Relaxed crystal structures

Li11B12C12 (P-31m), relaxed in r2SCAN:
{"group": "P-31m", "cell": {"a": 4.727, "c": 14.131}, "sites": [["Li", "1a", 0, 0, 0], ["Li", "2c", "1/3", "2/3", 0], ["Li", "2e", 0, 0, 0.2503], ["Li", "4h", "1/3", "2/3", 0.2507], ["Li", "2d", "1/3", "2/3", 0.5], ["B", "6k", 0.3333, 0, 0.1243], ["C", "6k", 0.6668, 0, 0.1239], ["B", "6k", 0.6683, 0, 0.3738], ["C", "6k", 0.3351, 0, 0.3721]]}
